Relaxed point defects in Ho3CuGeS7 (P63)

Each is one defect in a periodic cell, named by the atoms that it adds and removes. Nearby atoms may have rearranged, and its site needn't be the most stable one. Unless it was free, the lattice is the bulk crystal's, which may come from another functional.

Cu in place of one S atom (Cu5Ge4Ho12S27, charge -1), loosely relaxed in r2SCAN:
48
Lattice="9.7563 0 0 4.8781 8.4492 0 0 0 11.7326" pbc="T T T"
Ho 12.205 6.584 0.007
Ho 9.478 2.966 0.099
S 7.876 0.812 0.308
S 1.826 1.286 0.355
S 5.438 6.088 0.515
Cu 5.003 8.282 0.525
S 10.092 7.716 1.412
S 11.371 4.494 1.49
S 4.744 2.764 1.724
Cu 7.362 5.217 1.755
Ge 9.584 5.672 2.246
Ho 6.866 1.251 2.867
Ho 2.54 1.737 3.055
S 9.61 2.133 3.093
Ho 4.881 5.368 3.193
S 6.879 7.432 3.241
S 12.743 7.229 3.277
Cu 4.873 8.386 3.319
S 7.057 3.883 3.59
S 4.688 0.811 4.454
S 9.781 5.717 4.519
S 3.091 3.919 4.554
Ge 5.14 2.943 5.458
Ho 9.436 3.128 5.596
Ho 12.083 6.641 5.829
Ho 7.693 7.218 5.81
S 5.04 6.224 6.125
S 7.731 1.038 6.16
S 1.752 1.25 6.174
Cu 14.57 8.444 6.258
S 11.308 4.419 7.324
S 7.857 4.766 7.313
S 9.952 7.611 7.373
S 4.8 2.772 7.793
Ge 9.697 5.592 8.291
Ho 6.988 1.287 8.813
Ho 2.469 1.831 8.771
Ho 5.254 5.334 8.76
S 12.845 7.148 9.134
S 6.902 7.517 9.061
S 9.572 2.171 9.23
Cu 4.892 8.406 9.291
S 4.668 0.815 10.298
S 3.27 4.088 10.339
S 6.782 3.599 10.476
S 9.75 5.586 10.512
Ge 4.844 2.819 11.273
Ho 7.861 7.41 11.613

Cu in place of one S atom (Cu5Ge4Ho12S27, charge -3), relaxed in r2SCAN:
48
Lattice="9.7563 0 0 4.8781 8.4492 0 0 0 11.7326" pbc="T T T"
Ho 7.71 7.246 0.051
S 7.693 0.852 0.234
S 1.725 1.251 0.344
S 5.066 6.165 0.338
Cu 14.58 8.382 0.408
S 11.355 4.277 1.34
S 7.883 4.784 1.437
S 10.076 7.413 1.4
S 4.808 2.504 2.192
Ge 9.774 5.42 2.549
Ho 6.808 1.003 2.964
Ho 2.328 2.005 2.972
Ho 5.29 5.281 3.031
S 9.409 2.108 3.221
S 12.957 7.071 3.24
S 7.016 7.61 3.202
Cu 4.957 8.387 3.335
S 6.804 3.611 4.511
S 3.262 4.134 4.492
S 10.108 7.867 4.598
Cu 10.153 5.591 4.809
Ge 4.819 2.499 5.253
Ho 9.231 3.041 5.776
Ho 7.728 7.467 5.838
Ho 12.287 6.999 5.959
S 1.875 1.467 6.11
S 5.171 6.428 6.105
Cu 9.841 0.173 6.375
S 7.771 1.051 6.378
S 11.078 4.8 6.844
S 7.851 5.012 7.182
S 4.898 2.898 7.59
S 9.811 7.937 7.619
Ge 9.614 5.835 8.25
Ho 5.221 5.383 8.707
Ho 2.675 1.761 8.842
Ho 6.807 1.314 8.998
S 9.688 2.311 9.002
S 12.822 7.236 9.007
Cu 9.726 0.105 9.197
S 6.83 7.545 9.183
S 3.063 4.17 9.931
S 6.817 3.713 10.186
S 9.705 5.639 10.438
S 4.618 0.937 10.495
Ge 4.767 3.144 11.431
Ho 9.321 3.016 11.594
Ho 12.164 6.477 11.576

Cu in place of one S atom (Cu5Ge4Ho12S27, charge +2, atomic moments summing to 0.6 μB), loosely relaxed in r2SCAN:
48
Lattice="9.7563 0 0 4.8781 8.4492 0 0 0 11.7326" pbc="T T T"
Ho 12.272 6.713 0.061
S 1.902 1.325 0.34
S 5.142 6.326 0.266
Cu 0.11 0.074 0.609
S 7.899 1.092 0.623
S 7.783 4.9 1.445
S 10.015 7.542 1.557
S 4.916 2.779 1.743
S 10.892 3.891 1.777
Cu 9.563 2.004 2.223
Ge 9.595 5.565 2.532
Ho 5.352 5.371 2.885
Ho 2.632 1.747 2.974
Ho 6.796 1.023 3.083
S 12.834 7.019 3.149
S 6.877 7.573 3.324
Cu 14.585 8.369 3.468
S 6.845 3.54 4.431
S 3.355 4.014 4.399
S 4.609 0.763 4.569
S 9.682 5.584 4.721
Ge 4.943 2.826 5.387
Ho 12.206 6.531 5.782
S 7.736 0.84 5.992
Ho 7.667 7.281 5.972
S 1.746 1.383 6.101
Ho 9.334 3.053 6.053
Cu 0.008 0.006 6.201
S 5.103 6.255 6.211
S 10.07 7.662 7.343
S 11.427 4.457 7.403
S 7.928 4.906 7.497
S 4.888 2.877 7.578
Ge 9.837 5.699 8.341
Ho 6.876 1.192 8.636
Ho 2.483 1.909 8.738
S 9.487 2.22 8.897
Ho 5.239 5.492 8.856
S 6.921 7.635 9.027
Cu 9.781 0.059 9.227
S 12.845 7.255 9.244
S 4.698 0.798 10.303
S 6.709 3.582 10.273
S 3.261 4.044 10.387
S 9.87 5.753 10.548
Ge 4.873 2.784 11.274
Ho 9.231 3.217 11.39
Ho 7.723 7.304 11.654

Cu in place of one S atom (Cu5Ge4Ho12S27, charge -4, atomic moments summing to 0.6 μB), loosely relaxed in r2SCAN:
48
Lattice="9.7563 0 0 4.8781 8.4492 0 0 0 11.7326" pbc="T T T"
Ho 7.723 7.24 0.089
S 7.715 0.845 0.233
S 5.064 6.145 0.331
S 1.738 1.245 0.37
Cu 4.84 8.367 0.406
S 11.402 4.273 1.318
S 10.112 7.428 1.387
S 7.934 4.803 1.472
S 4.838 2.513 2.17
Ge 9.854 5.445 2.592
Ho 6.835 1.023 2.97
Ho 2.363 2.009 3.01
Ho 5.313 5.293 3.032
S 9.439 2.136 3.211
S 12.987 7.089 3.227
S 7.021 7.613 3.171
Cu 4.975 8.414 3.309
S 6.806 3.607 4.506
S 3.297 4.134 4.497
S 10.117 7.909 4.576
Cu 9.996 5.653 4.859
Ge 4.837 2.477 5.23
Ho 9.203 3.108 5.758
Ho 7.739 7.349 5.815
Ho 12.261 7.009 5.912
S 1.888 1.442 6.085
S 5.151 6.43 6.114
Cu 9.839 0.187 6.361
S 7.767 1.07 6.38
S 11.05 4.825 6.781
S 7.771 4.964 7.309
S 4.909 2.885 7.574
S 9.775 7.922 7.609
Ge 9.592 5.808 8.257
Ho 5.234 5.374 8.714
Ho 2.673 1.738 8.794
Ho 6.799 1.317 8.985
S 9.696 2.314 9.022
S 12.808 7.241 8.997
Cu 9.713 0.107 9.207
S 6.813 7.544 9.228
S 3.033 4.171 9.859
S 6.778 3.678 10.256
S 4.607 0.929 10.48
S 9.694 5.631 10.46
Ge 4.7 3.131 11.426
Ho 9.341 3.017 11.626
Ho 12.162 6.469 11.559

Cu in place of one Ho atom (Cu5Ge4Ho11S28, charge -2), loosely relaxed in r2SCAN:
48
Lattice="9.7563 0 0 4.8781 8.4492 0 0 0 11.7326" pbc="T T T"
Ho 12.14 6.649 0.015
Ho 7.648 7.202 0.033
S 7.649 0.837 0.196
S 5.057 6.297 0.316
Cu 9.711 0.093 0.406
S 1.831 1.248 0.363
S 11.375 4.423 1.514
S 7.8 4.817 1.514
S 9.942 7.583 1.512
S 4.839 2.816 1.683
Ge 9.671 5.546 2.401
Ho 6.999 1.264 2.755
Ho 2.415 1.856 2.904
Ho 5.319 5.433 2.894
S 12.823 7.194 3.261
S 6.893 7.578 3.26
S 9.534 2.188 3.36
Cu 14.628 8.447 3.446
S 4.702 0.815 4.371
S 6.762 3.595 4.446
S 3.31 4.039 4.41
S 9.758 5.612 4.627
Ge 4.903 2.798 5.359
Ho 12.176 6.658 5.841
Ho 7.718 7.225 5.834
Ho 9.39 2.993 5.95
S 1.857 1.281 6.171
S 5.115 6.261 6.157
S 7.765 0.889 6.31
Cu 0.042 0.009 6.357
S 11.38 4.465 7.341
S 9.989 7.657 7.341
S 7.905 4.854 7.393
S 4.897 2.803 7.564
Ge 9.765 5.671 8.323
Ho 2.447 1.807 8.765
Ho 5.243 5.422 8.777
Ho 7.033 1.241 8.964
S 9.597 2.208 9.102
S 12.857 7.127 9.11
S 6.894 7.526 9.108
Cu 0.004 0.004 9.231
S 4.616 0.804 10.278
S 6.668 3.665 10.302
S 3.209 3.995 10.274
S 9.769 5.619 10.502
Cu 10.845 3.437 11.083
Ge 4.864 2.806 11.214

Cu in place of one Ho atom (Cu5Ge4Ho11S28, charge -1, atomic moments summing to 0.8 μB), loosely relaxed in r2SCAN:
48
Lattice="9.7563 0 0 4.8781 8.4492 0 0 0 11.7326" pbc="T T T"
Ho 7.643 7.231 0.036
S 7.641 0.831 0.176
S 5.063 6.312 0.317
Cu 9.707 0.086 0.414
S 1.744 1.329 0.365
S 11.349 4.399 1.465
S 7.792 4.827 1.483
S 9.954 7.582 1.482
S 4.823 2.82 1.686
Ge 9.647 5.559 2.382
Ho 6.98 1.254 2.738
Ho 5.324 5.435 2.907
Ho 2.418 1.869 2.956
S 6.906 7.598 3.226
S 9.524 2.175 3.319
S 12.817 7.185 3.259
Cu 4.869 8.434 3.43
S 4.717 0.806 4.384
S 6.773 3.585 4.43
S 3.325 4.046 4.422
S 9.777 5.608 4.599
Ge 4.921 2.793 5.363
Ho 7.739 7.224 5.815
Ho 9.384 3.012 5.871
Ho 12.2 6.667 5.857
S 5.142 6.27 6.139
S 1.868 1.29 6.153
Cu 0.067 0.013 6.368
S 7.805 0.912 6.363
S 11.39 4.44 7.319
S 7.912 4.833 7.381
S 9.997 7.631 7.363
S 4.916 2.805 7.566
Ge 9.777 5.626 8.304
Ho 2.494 1.811 8.725
Ho 5.252 5.42 8.764
Ho 7.037 1.258 9
S 12.88 7.143 9.099
S 6.914 7.526 9.12
S 9.65 2.231 9.236
Cu 0.031 0.019 9.292
S 4.602 0.812 10.285
S 6.663 3.674 10.317
S 3.201 4.003 10.274
S 9.784 5.552 10.508
Ge 4.852 2.822 11.219
Cu 10.573 3.354 11.17
Ho 12.159 6.645 11.72

Cu in place of one Ge atom (Cu5Ge3Ho12S28, charge -3), relaxed in r2SCAN:
48
Lattice="9.7563 0 0 4.8781 8.4492 0 0 0 11.7326" pbc="T T T"
Ho 9.418 3.146 0.211
Ho 12.054 6.602 0.213
Ho 7.775 7.139 0.239
S 7.775 0.962 0.288
S 1.847 1.244 0.265
S 5.032 6.256 0.277
Cu 0.013 0.011 0.408
S 11.465 4.36 1.499
S 7.784 4.78 1.531
S 10.007 7.764 1.515
S 4.873 2.81 1.657
Cu 9.751 5.633 2.291
Ho 6.884 1.16 2.811
Ho 2.443 1.921 2.793
Ho 5.315 5.386 2.801
S 9.521 2.18 3.193
S 12.848 7.142 3.218
S 6.896 7.566 3.177
Cu 4.876 8.439 3.332
S 4.621 0.821 4.386
S 6.733 3.587 4.423
S 3.295 4.032 4.397
S 9.755 5.632 4.62
Ge 4.877 2.802 5.367
Ho 9.4 3.128 5.771
Ho 12.063 6.582 5.762
Ho 7.757 7.166 5.762
S 7.749 0.914 6.183
S 1.812 1.279 6.213
S 5.083 6.264 6.187
Cu 9.761 0.012 6.332
S 11.362 4.423 7.387
S 7.89 4.843 7.407
S 9.982 7.655 7.379
S 4.864 2.809 7.561
Ge 9.754 5.651 8.329
Ho 6.991 1.215 8.801
Ho 2.436 1.789 8.829
Ho 5.236 5.464 8.813
S 9.548 2.194 9.194
S 12.806 7.164 9.218
S 6.894 7.53 9.205
Cu 4.869 8.435 9.301
S 4.679 0.818 10.234
S 3.282 4.004 10.231
S 6.727 3.625 10.258
S 9.76 5.638 10.544
Ge 4.888 2.81 11.184

Cu in place of one Ge atom (Cu5Ge3Ho12S28, charge -2, atomic moments summing to 0.8 μB), loosely relaxed in r2SCAN:
48
Lattice="9.7563 0 0 4.8781 8.4492 0 0 0 11.7326" pbc="T T T"
Ho 9.416 3.098 0.135
Ho 12.083 6.599 0.162
Ho 7.777 7.195 0.172
S 7.785 0.93 0.294
S 1.839 1.257 0.271
S 5.097 6.235 0.296
Cu 4.905 8.434 0.401
S 11.422 4.371 1.474
S 10.022 7.74 1.495
S 7.849 4.801 1.569
S 4.873 2.832 1.672
Cu 9.775 5.656 2.377
Ho 6.883 1.159 2.838
Ho 2.43 1.916 2.821
Ho 5.304 5.404 2.862
S 9.502 2.179 3.184
S 12.846 7.136 3.207
S 6.899 7.572 3.178
Cu 4.874 8.438 3.326
S 4.611 0.82 4.389
S 6.729 3.584 4.433
S 3.281 4.035 4.4
S 9.686 5.621 4.645
Ge 4.867 2.802 5.368
Ho 9.374 3.098 5.788
Ho 12.082 6.584 5.766
Ho 7.727 7.198 5.791
S 7.737 0.901 6.175
S 1.796 1.293 6.201
S 5.081 6.261 6.174
Cu 9.754 0.009 6.323
S 11.35 4.431 7.367
S 7.88 4.843 7.412
S 9.986 7.653 7.37
S 4.867 2.815 7.566
Ge 9.746 5.653 8.322
Ho 6.986 1.205 8.798
Ho 2.441 1.805 8.813
Ho 5.254 5.454 8.803
S 9.543 2.189 9.168
S 12.82 7.153 9.203
S 6.903 7.54 9.185
Cu 4.875 8.432 9.289
S 4.675 0.82 10.245
S 3.295 4.014 10.232
S 6.75 3.623 10.301
S 9.76 5.637 10.535
Ge 4.889 2.812 11.199

Ge in place of one S atom (Cu4Ge5Ho12S27, charge -2), loosely relaxed in r2SCAN:
48
Lattice="9.7563 0 0 4.8781 8.4492 0 0 0 11.7326" pbc="T T T"
Ho 12.103 6.562 0.013
Ho 7.667 7.168 0.086
S 7.731 0.856 0.188
S 5.022 6.259 0.24
S 1.804 1.268 0.344
Cu 14.628 8.447 0.413
S 11.425 4.422 1.534
Ge 7.641 4.549 1.503
S 9.996 7.586 1.507
S 4.8 2.782 1.681
Ge 9.596 5.508 2.422
Ho 7.01 1.393 2.763
Ho 2.458 1.873 2.936
Ho 5.219 5.45 2.864
S 6.929 7.558 3.212
S 9.6 2.186 3.321
S 12.825 7.251 3.265
Cu 4.915 8.442 3.43
S 4.726 0.858 4.371
S 6.75 3.696 4.36
S 3.3 4.047 4.45
S 9.863 5.688 4.703
Ge 4.947 2.842 5.376
Ho 7.747 7.224 5.794
Ho 9.435 3.09 5.879
Ho 12.18 6.685 5.853
S 7.77 0.969 6.222
S 1.867 1.298 6.191
S 5.125 6.296 6.185
Cu 0.035 0.053 6.323
S 11.395 4.444 7.371
S 7.91 4.877 7.378
S 9.993 7.702 7.36
S 4.86 2.809 7.596
Ge 9.782 5.68 8.326
Ho 6.929 1.192 8.813
Ho 2.45 1.817 8.787
Ho 5.259 5.434 8.799
S 9.528 2.187 9.053
S 12.814 7.126 9.093
S 6.881 7.553 9.141
Cu 14.61 8.435 9.213
S 4.616 0.793 10.287
S 6.709 3.596 10.291
S 3.249 4.015 10.265
S 9.661 5.587 10.546
Ge 4.851 2.797 11.221
Ho 9.413 3.009 11.704

Ge in place of one S atom (Cu4Ge5Ho12S27, charge -1, atomic moments summing to 0.6 μB), relaxed in r2SCAN:
48
Lattice="9.7563 0 0 4.8781 8.4492 0 0 0 11.7326" pbc="T T T"
Ho 7.661 7.232 0.072
S 7.737 0.858 0.204
S 5.059 6.261 0.247
S 1.809 1.273 0.337
Cu 14.631 8.447 0.418
S 11.438 4.429 1.516
S 9.993 7.591 1.479
Ge 7.623 4.486 1.593
S 4.815 2.778 1.688
Ge 9.643 5.535 2.412
Ho 6.993 1.322 2.791
Ho 2.453 1.871 2.941
Ho 5.192 5.466 2.882
S 6.913 7.564 3.2
S 9.575 2.194 3.292
S 12.821 7.239 3.27
Cu 0.023 0.002 3.428
S 4.707 0.842 4.383
S 6.753 3.678 4.385
S 3.287 4.046 4.454
S 9.842 5.672 4.67
Ge 4.921 2.831 5.365
Ho 7.722 7.232 5.792
Ho 9.411 3.073 5.875
Ho 12.182 6.677 5.866
S 7.758 0.953 6.218
S 1.851 1.308 6.172
S 5.121 6.299 6.175
Cu 9.785 0.054 6.319
S 11.369 4.456 7.379
S 7.888 4.869 7.379
S 9.974 7.675 7.375
S 4.89 2.824 7.578
Ge 9.744 5.662 8.321
Ho 6.947 1.203 8.815
Ho 2.464 1.823 8.763
Ho 5.263 5.442 8.795
S 9.541 2.194 9.064
S 12.828 7.137 9.087
S 6.892 7.562 9.143
Cu 14.622 8.442 9.22
S 4.629 0.808 10.28
S 6.723 3.618 10.313
S 3.258 4.016 10.26
S 9.706 5.614 10.533
Ge 4.859 2.807 11.224
Ho 9.444 2.972 11.709
Ho 12.135 6.575 11.723

Ge in place of one Ho atom (Cu4Ge5Ho11S28, charge +1), loosely relaxed in r2SCAN:
48
Lattice="9.7563 0 0 4.8781 8.4492 0 0 0 11.7326" pbc="T T T"
Ho 12.248 6.468 0.027
Ho 7.728 7.274 0.01
S 1.913 1.233 0.291
S 5.146 6.297 0.318
S 7.928 1.187 0.385
Cu 9.776 0.06 0.483
S 10.118 7.627 1.446
S 11.448 4.356 1.473
S 7.975 4.817 1.459
S 4.928 2.804 1.733
Ge 9.894 5.596 2.391
Ho 2.457 1.839 2.849
Ho 5.221 5.393 2.939
Ho 7.012 1.239 3.013
S 12.869 7.154 3.221
S 6.952 7.491 3.186
S 9.588 2.138 3.348
Cu 4.941 8.39 3.411
S 4.624 0.8 4.418
S 3.252 4.007 4.425
S 6.727 3.613 4.472
S 9.766 5.619 4.595
Ge 4.855 2.797 5.381
Ho 12.166 6.57 5.801
Ho 7.697 7.268 5.827
Ho 9.403 3.018 5.86
S 7.731 0.874 6.138
S 5.094 6.272 6.12
S 1.799 1.288 6.301
Cu 9.755 0.01 6.39
S 7.883 4.856 7.347
S 9.998 7.633 7.349
S 11.363 4.419 7.385
S 4.837 2.816 7.584
Ge 9.736 5.633 8.283
Ho 6.886 1.154 8.687
Ho 5.224 5.488 8.709
Ho 2.437 1.829 8.892
S 6.875 7.561 9.111
S 9.461 2.197 9.202
S 12.821 7.151 9.175
Cu 9.731 0.008 9.336
S 6.65 3.599 10.211
S 4.694 0.77 10.303
S 3.318 4.04 10.308
S 9.693 5.561 10.501
Ge 4.836 2.749 11.29
Ge 8.693 3.303 11.303

Ge in place of one Ho atom (Cu4Ge5Ho11S28, charge -1), loosely relaxed in r2SCAN:
48
Lattice="9.7563 0 0 4.8781 8.4492 0 0 0 11.7326" pbc="T T T"
Ho 12.194 6.558 0.003
Ho 7.706 7.217 0.014
S 7.715 0.874 0.257
S 1.831 1.263 0.293
S 5.119 6.264 0.301
Cu 9.752 0.037 0.424
S 11.43 4.432 1.536
S 7.872 4.864 1.535
S 10.025 7.613 1.5
S 4.884 2.821 1.699
Ge 9.768 5.585 2.42
Ho 6.966 1.216 2.887
Ho 2.414 1.893 2.859
Ho 5.302 5.443 2.912
S 6.902 7.585 3.247
S 9.523 2.198 3.3
S 12.859 7.169 3.265
Cu 0.009 0.014 3.444
S 4.632 0.829 4.388
S 3.287 4.044 4.42
S 6.742 3.603 4.461
S 9.762 5.634 4.639
Ge 4.873 2.81 5.371
Ho 12.188 6.602 5.845
Ho 7.703 7.268 5.846
Ho 9.367 3.023 5.882
S 7.734 0.885 6.185
S 1.816 1.308 6.235
S 5.12 6.266 6.168
Cu 0.012 0.018 6.342
S 10.006 7.658 7.34
S 11.352 4.428 7.37
S 7.901 4.871 7.384
S 4.859 2.807 7.574
Ge 9.76 5.669 8.327
Ho 6.912 1.16 8.788
Ho 2.429 1.842 8.843
Ho 5.27 5.42 8.783
S 9.482 2.158 9.062
S 12.841 7.121 9.106
S 6.898 7.55 9.11
Cu 4.87 8.422 9.217
S 4.627 0.816 10.292
S 6.731 3.598 10.279
S 3.28 4.04 10.295
S 9.77 5.661 10.506
Ge 4.886 2.815 11.234
Ge 9.249 2.894 11.5

Ge in place of one Cu atom (Cu3Ge5Ho12S28, charge +3), loosely relaxed in r2SCAN:
48
Lattice="9.7563 0 0 4.8781 8.4492 0 0 0 11.7326" pbc="T T T"
S 7.878 0.847 0.397
S 1.675 1.21 0.414
S 5.095 6.396 0.389
Ge 4.881 8.445 1.229
S 11.338 4.391 1.456
S 7.881 4.869 1.48
S 10.031 7.635 1.454
S 4.867 2.805 1.716
Ge 9.754 5.639 2.421
Ho 6.874 1.2 3.02
Ho 2.473 1.901 3.032
Ho 5.304 5.354 3.02
S 9.499 2.192 3.213
S 12.842 7.113 3.197
S 6.924 7.561 3.193
Cu 4.879 8.431 3.589
S 4.61 0.8 4.442
S 3.286 4.052 4.448
S 6.757 3.582 4.476
S 9.756 5.627 4.613
Ge 4.879 2.805 5.387
Ho 12.174 6.574 5.841
Ho 9.345 3.039 5.864
Ho 7.719 7.259 5.854
S 7.724 0.863 6.065
S 1.781 1.322 6.074
S 5.135 6.262 6.061
Cu 9.758 0.006 6.232
S 11.368 4.411 7.335
S 10.011 7.654 7.327
S 7.883 4.852 7.359
S 4.865 2.809 7.573
Ge 9.758 5.645 8.228
Ho 6.919 1.174 8.672
Ho 2.437 1.863 8.673
Ho 5.28 5.415 8.671
S 9.504 2.182 9.036
S 6.896 7.57 9.044
S 12.852 7.137 9.08
Cu 4.874 8.443 9.144
S 4.627 0.807 10.298
S 6.741 3.592 10.326
S 3.279 4.027 10.307
S 9.762 5.639 10.434
Ge 4.878 2.803 11.249
Ho 9.333 3.174 11.603
Ho 12.086 6.503 11.616
Ho 7.836 7.214 11.608

Ge in place of one Cu atom (Cu3Ge5Ho12S28, charge +1), relaxed in r2SCAN:
48
Lattice="9.7563 0 0 4.8781 8.4492 0 0 0 11.7326" pbc="T T T"
S 7.76 0.868 0.242
S 1.769 1.299 0.247
S 5.111 6.274 0.229
Ge 4.886 8.445 1.213
S 11.332 4.397 1.455
S 7.887 4.88 1.478
S 10.032 7.63 1.452
S 4.87 2.807 1.71
Ge 9.756 5.643 2.438
Ho 6.915 1.185 2.948
Ho 2.447 1.867 2.955
Ho 5.283 5.397 2.955
S 9.511 2.223 3.277
S 12.814 7.114 3.287
S 6.933 7.542 3.264
Cu 14.628 8.441 3.622
S 4.627 0.802 4.415
S 6.742 3.588 4.443
S 3.278 4.029 4.424
S 9.765 5.635 4.632
Ge 4.877 2.8 5.368
Ho 9.364 3.023 5.865
Ho 12.189 6.6 5.868
Ho 7.699 7.256 5.858
S 5.124 6.245 6.134
S 7.728 0.885 6.151
S 1.799 1.31 6.156
Cu 0.005 0.001 6.281
S 11.364 4.413 7.344
S 10 7.654 7.341
S 7.884 4.846 7.364
S 4.866 2.806 7.566
Ge 9.754 5.644 8.245
Ho 6.928 1.184 8.742
Ho 2.437 1.863 8.745
Ho 5.282 5.423 8.738
S 9.504 2.188 9.045
S 6.904 7.569 9.047
S 12.847 7.13 9.062
Cu 4.874 8.441 9.142
S 4.627 0.809 10.288
S 6.738 3.589 10.298
S 3.284 4.031 10.286
S 9.759 5.632 10.451
Ge 4.878 2.806 11.246
Ho 9.323 3.112 11.613
Ho 12.135 6.522 11.612
Ho 7.79 7.25 11.614

Ge in place of one Cu atom (Cu3Ge5Ho12S28, charge +2, atomic moments summing to 0.8 μB), loosely relaxed in r2SCAN:
48
Lattice="9.7563 0 0 4.8781 8.4492 0 0 0 11.7326" pbc="T T T"
S 7.831 0.854 0.319
S 1.709 1.244 0.332
S 5.104 6.351 0.307
Ge 4.883 8.444 1.203
S 11.331 4.393 1.456
S 7.882 4.876 1.48
S 10.03 7.633 1.453
S 4.869 2.805 1.712
Ge 9.753 5.642 2.431
Ho 6.904 1.196 2.991
Ho 2.458 1.875 3.001
Ho 5.288 5.38 2.993
S 12.818 7.109 3.248
S 6.931 7.547 3.241
S 9.507 2.211 3.258
Cu 4.873 8.432 3.579
S 4.623 0.8 4.429
S 3.28 4.038 4.437
S 6.749 3.588 4.461
S 9.76 5.632 4.626
Ge 4.879 2.802 5.376
Ho 9.355 3.033 5.867
Ho 12.181 6.585 5.85
Ho 7.711 7.26 5.859
S 7.727 0.874 6.101
S 1.792 1.318 6.111
S 5.129 6.253 6.091
Cu 0.005 0.003 6.252
S 11.367 4.413 7.341
S 10.009 7.655 7.334
S 7.885 4.851 7.364
S 4.865 2.808 7.569
Ge 9.757 5.647 8.238
Ho 6.924 1.18 8.697
Ho 2.438 1.862 8.7
Ho 5.278 5.419 8.695
S 9.505 2.185 9.044
S 6.899 7.569 9.048
S 12.849 7.135 9.08
Cu 4.874 8.441 9.134
S 4.629 0.808 10.291
S 6.739 3.592 10.31
S 3.281 4.028 10.297
S 9.762 5.637 10.445
Ge 4.879 2.804 11.247
Ho 9.325 3.147 11.613
Ho 12.109 6.511 11.626
Ho 7.817 7.231 11.615

One Cu vacancy (Cu7Ge8Ho24S56, charge -1), relaxed in r2SCAN:
95
Lattice="9.7563 0 -5.8663 -9.7563 0 -5.8663 0 16.8983 -5.8663" pbc="T T T"
Ho 0.365 13.873 -14.777
S -1.791 15.61 -14.378
S 2.008 16 -14.382
S -0.243 9.278 -13.177
S 1.85 12.077 -13.189
S -1.611 12.494 -13.184
S 0.002 5.611 -12.96
S -4.889 14.097 -12.957
S 4.887 14.092 -12.957
Ge 0.002 11.287 -12.238
Ho 2.451 6.595 -11.769
Ho -2.054 7.249 -11.766
Ho -5.256 11.492 -11.767
Ho 4.502 11.501 -11.761
Ho -2.44 15.077 -11.75
Ho 2.8 15.712 -11.757
Ho -0.354 2.938 -11.726
Ho 7.38 15.127 -11.725
Ho -7.029 15.731 -11.724
S 2.857 9.345 -11.46
S -3.083 9.751 -11.454
S 0.223 14.703 -11.395
Cu -4.866 8.447 -11.331
Cu 4.881 8.452 -11.329
S 1.626 4.416 -10.246
S -1.844 4.823 -10.247
S 0.254 7.617 -10.25
S -3.274 12.873 -10.241
S 6.501 12.882 -10.244
S -6.736 13.28 -10.239
S 3.03 13.299 -10.23
S -4.653 16.085 -10.237
S 5.113 16.092 -10.24
S 0 11.275 -10.035
Ge 0.007 5.614 -9.301
Ge -4.887 14.086 -9.291
Ge 4.889 14.091 -9.291
Ho -2.813 1.2 -8.911
Ho 2.433 1.841 -8.915
Ho -4.481 5.401 -8.828
Ho 5.253 5.404 -8.822
Ho -7.685 9.639 -8.824
Ho 2.061 9.633 -8.836
Ho -2.437 10.293 -8.83
Ho 7.313 10.301 -8.823
Ho 0.37 13.88 -8.764
S -0.229 2.194 -8.515
S -6.654 7.142 -8.521
S 3.094 7.145 -8.518
S -2.842 7.551 -8.521
S 6.905 7.555 -8.518
S -5.109 10.641 -8.515
S 4.641 10.645 -8.524
S -1.794 15.596 -8.487
S 2.013 16.005 -8.478
Cu -4.866 8.441 -8.398
Cu 4.881 8.446 -8.398
Cu -0.005 0.002 -8.31
S -5.089 0.809 -7.314
S 4.585 0.824 -7.319
S -3.005 3.6 -7.318
S 6.711 3.619 -7.291
S -6.464 4.044 -7.307
S 3.239 4.028 -7.322
S -0.245 9.26 -7.317
S 1.862 12.035 -7.314
S -1.627 12.466 -7.301
S 0.004 5.625 -7.099
Ge -4.863 2.805 -6.372
Ge 4.851 2.817 -6.369
Ge -0.003 11.268 -6.371
Ho -0.371 3.016 -5.886
Ho 2.45 6.591 -5.893
Ho -2.056 7.259 -5.894
S 7.72 0.899 -5.604
S -7.963 1.306 -5.608
S 5.124 6.249 -5.585
S -4.632 6.255 -5.58
S 2.864 9.335 -5.582
S -3.089 9.753 -5.58
S 0.232 14.699 -5.599
S -2.021 0.899 -5.525
S 1.783 1.296 -5.521
Cu -0.003 0.001 -5.373
S 1.615 4.413 -4.365
S -1.85 4.84 -4.372
S 0.253 7.626 -4.378
S -4.85 2.822 -4.17
S 4.847 2.824 -4.168
S 0.001 11.241 -4.172
Ge 0.005 5.627 -3.426
Ho -2.813 1.187 -2.89
Ho 2.428 1.828 -2.887
S -0.239 2.199 -2.612
Cu -0.012 0 -2.473
